Relaxed structures from a DFT study of SiH(NMe2)3 adsorbed on TiN(111), with a full layer of O in the places of the next N

They can include metastable forms and reference structures, such as a clean host or a free molecule. Learned potentials proposed many of the starting structures, and made any amorphous part.

A slab (C6H19N39O24SiTi48), relaxed in rev-vdW-DF2 with the first 48 atoms held:
137
Lattice="10.362 0 0 -5.181 8.9737 0 0 0 30.042" pbc="T T F"
O 1.727 0 5.007
O 6.908 0 5.007
O -0.863 1.496 5.007
O 4.317 1.496 5.007
O 1.727 2.991 5.007
O 6.908 2.991 5.007
O -0.863 4.487 5.007
O 4.317 4.487 5.007
O -3.454 5.982 5.007
O 1.727 5.982 5.007
O -0.863 7.479 5.007
O 4.317 7.479 5.007
Ti 3.454 0 5.958
Ti 8.635 0 5.958
Ti 0.863 1.496 5.958
Ti 6.045 1.496 5.958
Ti -1.727 2.991 5.958
Ti 3.454 2.991 5.958
Ti 0.863 4.487 5.958
Ti 6.045 4.487 5.958
Ti -1.727 5.982 5.958
Ti 3.454 5.982 5.958
Ti -4.317 7.479 5.958
Ti 0.863 7.479 5.958
N 0 0 7.18
N 5.181 0 7.18
N 2.591 1.496 7.18
N 7.772 1.496 7.18
N 0 2.991 7.18
N 5.181 2.991 7.18
N -2.591 4.487 7.18
N 2.591 4.487 7.18
N 0 5.982 7.18
N 5.181 5.982 7.18
N -2.591 7.479 7.18
N 2.591 7.479 7.18
Ti 1.727 0 8.401
Ti 6.908 0 8.401
Ti -0.863 1.496 8.401
Ti 4.317 1.496 8.401
Ti 1.727 2.991 8.401
Ti 6.908 2.991 8.401
Ti -0.863 4.487 8.401
Ti 4.317 4.487 8.401
Ti -3.454 5.982 8.401
Ti 1.727 5.982 8.401
Ti -0.863 7.479 8.401
Ti 4.317 7.479 8.401
N 8.64 0.002 9.624
N 0.86 1.5 9.624
N 6.046 1.492 9.627
N -1.73 2.996 9.626
N 3.452 2.989 9.626
N 0.86 4.492 9.624
N 6.043 4.483 9.625
N -1.73 5.986 9.627
N 3.458 5.983 9.625
N -4.314 7.478 9.626
N 0.869 7.479 9.625
N -1.727 8.971 9.626
Ti 2.586 1.486 10.844
Ti 7.776 1.496 10.846
Ti -0.004 2.998 10.844
Ti 5.179 2.984 10.84
Ti 2.587 4.486 10.835
Ti 2.601 7.481 10.842
Ti -5.169 8.972 10.85
Ti -0.007 8.968 10.849
Ti -2.598 4.499 10.854
Ti -0.008 5.994 10.852
Ti 5.194 5.982 10.854
Ti -2.589 7.481 10.852
N 6.908 0.005 12.077
N 4.322 1.499 12.07
N 9.489 1.497 12.075
N 1.73 2.997 12.069
N 6.909 2.991 12.081
N -0.863 4.484 12.079
N 4.317 4.487 12.071
N -3.447 5.988 12.088
N 1.729 5.978 12.073
N -0.868 7.475 12.084
N 4.314 7.481 12.072
N -3.449 8.967 12.08
Ti 3.492 0.042 13.244
Ti 8.645 0.006 13.319
Ti 0.849 1.504 13.253
Ti 6.056 1.502 13.327
Ti -1.722 2.997 13.33
Ti 3.46 3.01 13.301
Ti 0.868 4.491 13.329
Ti 6.049 4.489 13.305
Ti -1.699 5.936 13.278
Ti 3.452 5.99 13.31
Ti 0.872 7.488 13.283
Ti 5.99 7.481 13.255
O 0.017 0.006 14.299
O 5.179 0.005 14.284
O 2.58 1.501 14.283
O 7.773 1.492 14.285
O 0.006 2.988 14.28
O 5.173 2.985 14.281
O 2.589 4.484 14.28
O 7.764 4.486 14.289
O 0.007 5.974 14.258
O 5.172 5.968 14.252
O 2.59 7.476 14.276
O -2.575 7.5 14.631
H 2.137 0.836 15.665
H 0.084 7.582 16.004
Si -2.837 7.473 16.285
H 4.571 7.971 16.332
H 5.611 4.647 16.438
H 4.287 0.64 16.528
H 4.11 6.289 16.52
N 2.172 0.373 16.622
H 0.1 0.786 16.801
H 7.299 4.851 16.948
H 0.391 6.087 16.915
N 6.154 6.647 16.866
C 4.758 7.077 16.933
C -0.092 7.079 16.956
C 6.274 5.205 17.119
C 3.452 0.919 17.181
H 3.374 2.015 17.199
N -1.517 6.962 17.245
C 1.01 0.884 17.401
H 1.176 1.949 17.615
H 0.403 7.672 17.75
H 4.449 7.264 17.98
H 3.614 0.53 18.194
H 5.984 4.97 18.161
H 0.911 0.327 18.342
C -1.727 6.54 18.626
H -1.338 5.517 18.791
H -2.789 6.553 18.895
H -1.183 7.212 19.319

A slab (C6H19N39O24SiTi48), relaxed in vdW-DF2 with the first 48 atoms held:
137
Lattice="10.6041 0 0 -5.3021 9.1834 0 0 0 30.744" pbc="T T F"
O 1.768 0 5.124
O 7.069 0 5.124
O -0.883 1.531 5.124
O 4.418 1.531 5.124
O 1.768 3.061 5.124
O 7.069 3.061 5.124
O -0.883 4.592 5.124
O 4.418 4.592 5.124
O -3.535 6.122 5.124
O 1.768 6.122 5.124
O -0.883 7.653 5.124
O 4.418 7.653 5.124
Ti 3.534 0 6.098
Ti 8.837 0 6.098
Ti 0.883 1.531 6.098
Ti 6.186 1.531 6.098
Ti -1.768 3.061 6.098
Ti 3.534 3.061 6.098
Ti 0.883 4.592 6.098
Ti 6.186 4.592 6.098
Ti -1.768 6.122 6.098
Ti 3.534 6.122 6.098
Ti -4.418 7.653 6.098
Ti 0.883 7.653 6.098
N 0 0 7.348
N 5.302 0 7.348
N 2.651 1.531 7.348
N 7.953 1.531 7.348
N 0 3.061 7.348
N 5.302 3.061 7.348
N -2.651 4.592 7.348
N 2.651 4.592 7.348
N 0 6.122 7.348
N 5.302 6.122 7.348
N -2.651 7.653 7.348
N 2.651 7.653 7.348
Ti 1.768 0 8.597
Ti 7.069 0 8.597
Ti -0.883 1.531 8.597
Ti 4.418 1.531 8.597
Ti 1.768 3.061 8.597
Ti 7.069 3.061 8.597
Ti -0.883 4.592 8.597
Ti 4.418 4.592 8.597
Ti -3.535 6.122 8.597
Ti 1.768 6.122 8.597
Ti -0.883 7.653 8.597
Ti 4.418 7.653 8.597
N 8.842 0.003 9.847
N 0.879 1.537 9.848
N 0.881 4.598 9.847
N 6.183 4.586 9.848
N 3.539 6.122 9.849
N -1.767 9.18 9.849
N 6.188 1.528 9.851
N 3.532 3.06 9.85
N 8.833 3.066 9.851
N -1.77 6.126 9.853
N -4.414 7.652 9.851
N 0.891 7.654 9.85
Ti 0.013 -0.001 11.1
Ti 2.644 1.517 11.091
Ti 7.959 1.528 11.1
Ti -0.005 3.073 11.094
Ti 5.298 3.051 11.091
Ti 2.645 4.591 11.085
Ti 7.942 4.606 11.106
Ti -0.009 6.136 11.105
Ti 5.318 6.118 11.105
Ti -2.648 7.657 11.102
Ti 2.668 7.657 11.091
Ti -0.008 9.177 11.098
N 4.422 1.533 12.348
N 1.769 3.068 12.347
N 4.418 4.591 12.349
N 7.07 0.005 12.356
N 9.713 1.53 12.355
N 7.07 3.063 12.361
N -0.883 4.591 12.359
N -3.525 6.13 12.371
N 1.77 6.117 12.351
N -0.894 7.652 12.367
N 4.416 7.658 12.351
N -3.527 9.174 12.362
Ti 8.85 0.008 13.65
Ti 3.58 0.054 13.555
Ti 0.872 1.541 13.564
Ti 6.201 1.539 13.65
Ti -1.762 3.071 13.644
Ti 3.539 3.078 13.616
Ti 6.19 4.594 13.626
Ti -1.736 6.069 13.59
Ti 3.532 6.131 13.625
Ti 0.897 7.669 13.586
Ti 6.123 7.655 13.56
Ti 0.888 4.599 13.664
O 0.015 0.011 14.606
O 5.305 0.008 14.592
O 2.64 1.541 14.585
O 7.955 1.527 14.596
O 0.007 3.063 14.589
O 5.294 3.054 14.59
O 2.648 4.589 14.59
O 7.941 4.589 14.601
O 0.012 6.114 14.565
O 5.29 6.104 14.56
O 2.656 7.652 14.584
O -2.63 7.678 14.994
H 2.146 0.833 16.09
H 0.064 7.716 16.366
Si -2.872 7.64 16.653
H 4.784 8.205 16.721
H 4.384 0.662 16.812
H 5.742 4.834 16.849
H 4.278 6.543 16.881
N 2.266 0.376 17.016
N 6.341 6.836 17.245
H 7.427 4.994 17.344
H 0.356 6.235 17.279
C -0.103 7.229 17.315
C 4.936 7.303 17.305
H 0.203 0.779 17.374
C 3.592 0.952 17.497
H 3.505 2.039 17.496
C 6.421 5.373 17.515
N -1.546 7.133 17.624
C 1.146 0.876 17.901
H 1.323 1.929 18.12
H 0.402 7.816 18.095
H 4.631 7.484 18.345
H 3.801 0.585 18.5
H 6.133 5.163 18.555
H 1.126 0.302 18.826
C -1.742 6.719 19.03
H -1.365 5.7 19.19
H -2.792 6.746 19.312
H -1.185 7.387 19.701
